Relaxed structures: P-6m2 WN(0001) on I4/mmm WSi2(110)

7 cells of WN(0001) on 3 of WSi2(110), with [5-4-10] along [001]; the film is strained by +4.3% and +3.6% in the plane and −2.7% along its normal. The learned potential PET-MAD placed the film on the substrate, for up to three pairs of terminations. DFT then relaxed up to 6 Å on each side of the interface, with the rest of the substrate held and the rest of the film rigid, and the same atoms of each slab alone.

The interface (28 N, 36 Si and 46 W atoms), relaxed in r2SCAN+rVV10:
110
Lattice="-6.7392 3.917 0 -0.0454 -7.834 0 0 0 38.4" pbc="T T F"
Si -1.142 -7.191 7.643
Si -5.687 -4.552 7.644
Si -1.179 -4.552 7.644
Si -3.374 -3.274 7.643
Si -3.411 -0.635 7.644
Si -5.605 0.643 7.643
W -3.412 -5.875 7.802
W -5.643 -1.958 7.802
W -1.135 -1.958 7.802
Si -2.292 -6.527 9.927
Si -4.537 -5.221 9.925
Si -4.523 -2.61 9.927
Si -0.015 -2.61 9.927
Si -6.768 -1.304 9.925
Si -2.26 -1.304 9.925
W -6.783 -3.915 10
W -2.275 -3.915 10
W -4.507 0.002 10
Si -1.162 -4.565 12.204
Si -3.392 -3.269 12.204
W -5.646 -1.958 12.204
W -1.138 -1.958 12.204
Si -3.393 -0.648 12.204
Si -5.623 0.648 12.204
Si -1.115 0.648 12.204
W -3.37 1.958 12.204
Si -5.624 3.269 12.204
Si -4.49 2.607 14.448
Si -2.301 -6.521 14.453
W -6.779 -3.919 14.473
W -2.279 -3.919 14.481
Si -4.531 -2.606 14.467
Si -0.023 -2.61 14.467
Si -6.752 -1.308 14.473
Si -2.254 -1.315 14.466
W -4.508 0.002 14.476
W -3.421 -5.863 16.724
Si -1.142 -4.569 16.735
W -1.142 -1.969 16.74
Si -3.404 -0.652 16.736
Si -1.107 0.63 16.677
Si -5.656 -4.568 16.751
Si -3.396 -3.255 16.754
W -5.645 -1.954 16.758
Si -5.634 0.655 16.753
Si -2.22 1.278 18.788
Si -4.453 -5.139 19.039
W -2.239 -3.928 18.994
Si -2.33 -1.287 19.013
W -4.523 0.05 19.01
W -0.016 -0.045 18.966
Si -0.061 -5.351 19.051
Si -0.043 -2.611 19.069
Si -4.529 -2.602 19.206
W -0.317 -4.243 21.243
W -2.371 1.341 21.237
W -5.25 1.955 21.214
W -6.208 -3.055 21.32
W -1.353 -1.545 21.269
W -3.337 -3.753 21.381
W -4.147 -0.968 21.353
N -0.761 -5.91 22.704
N -3.672 -5.437 22.687
N -1.704 -3.181 22.711
N -2.596 -0.35 22.715
N -5.46 0.177 22.728
N -6.493 3.078 22.703
N -4.591 -2.601 22.814
W -0.391 -4.26 24.047
W -5.225 1.871 24.032
W -3.299 -3.741 24.1
W -6.226 -3.128 24.091
W -1.34 -1.482 24.063
W -4.227 -0.919 24.102
W -2.295 1.316 24.077
N -0.743 -5.928 25.477
N -3.638 -5.408 25.47
N -1.685 -3.153 25.476
N -4.582 -2.603 25.503
N -2.625 -0.355 25.475
N -5.53 0.199 25.483
N -6.475 2.999 25.48
W -0.399 -4.277 26.869
W -3.294 -3.718 26.869
W -6.189 -3.158 26.869
W -1.349 -1.48 26.869
W -4.244 -0.92 26.869
W -2.299 1.318 26.869
W -5.194 1.878 26.869
N -0.733 -5.955 28.174
N -3.627 -5.395 28.174
N -1.682 -3.157 28.174
N -4.577 -2.597 28.174
N -2.632 -0.359 28.174
N -5.527 0.201 28.174
N -6.477 2.999 28.174
W -0.404 -4.266 29.749
W -3.299 -3.707 29.749
W -6.194 -3.147 29.749
W -1.354 -1.468 29.749
W -4.249 -0.909 29.749
W -2.304 1.33 29.749
W -5.199 1.889 29.749
N -0.742 -5.932 30.809
N -3.637 -5.372 30.809
N -1.692 -3.134 30.809
N -4.587 -2.575 30.809
N -2.642 -0.336 30.809
N -5.537 0.223 30.809
N -6.486 3.021 30.809

The strained slab of P-6m2 WN(0001) alone (28 N and 28 W atoms), relaxed in r2SCAN+rVV10:
56
Lattice="-6.7392 3.917 0 -0.0454 -7.834 0 0 0 23.04" pbc="T T F"
W -0.376 -4.312 6.811
W -3.272 -3.751 6.811
W -6.166 -3.193 6.811
W -1.327 -1.514 6.811
W -4.221 -0.955 6.811
W -2.277 1.284 6.811
W -5.171 1.844 6.811
N -0.716 -5.974 8.166
N -3.611 -5.415 8.166
N -1.666 -3.176 8.166
N -4.561 -2.617 8.166
N -2.615 -0.378 8.166
N -5.51 0.181 8.166
N -6.46 2.979 8.166
W -0.382 -4.301 9.514
W -3.277 -3.742 9.514
W -6.172 -3.182 9.514
W -1.332 -1.503 9.514
W -4.227 -0.944 9.514
W -2.282 1.294 9.514
W -5.177 1.854 9.514
N -0.718 -5.979 10.943
N -3.612 -5.419 10.943
N -1.667 -3.181 10.943
N -4.562 -2.621 10.943
N -2.617 -0.383 10.943
N -5.512 0.176 10.943
N -6.462 2.974 10.943
W -0.381 -4.309 12.334
W -3.275 -3.749 12.334
W -6.17 -3.19 12.334
W -1.33 -1.511 12.334
W -4.225 -0.952 12.334
W -2.28 1.287 12.334
W -5.175 1.846 12.334
N -0.714 -5.986 13.639
N -3.609 -5.427 13.639
N -1.664 -3.188 13.639
N -4.558 -2.629 13.639
N -2.614 -0.391 13.639
N -5.508 0.169 13.639
N -6.458 2.967 13.639
W -0.386 -4.298 15.214
W -3.28 -3.738 15.214
W -6.175 -3.179 15.214
W -1.335 -1.5 15.214
W -4.23 -0.941 15.214
W -2.285 1.298 15.214
W -5.18 1.857 15.214
N -0.724 -5.964 16.274
N -3.618 -5.404 16.274
N -1.673 -3.166 16.274
N -4.568 -2.606 16.274
N -2.623 -0.368 16.274
N -5.518 0.192 16.274
N -6.468 2.989 16.274
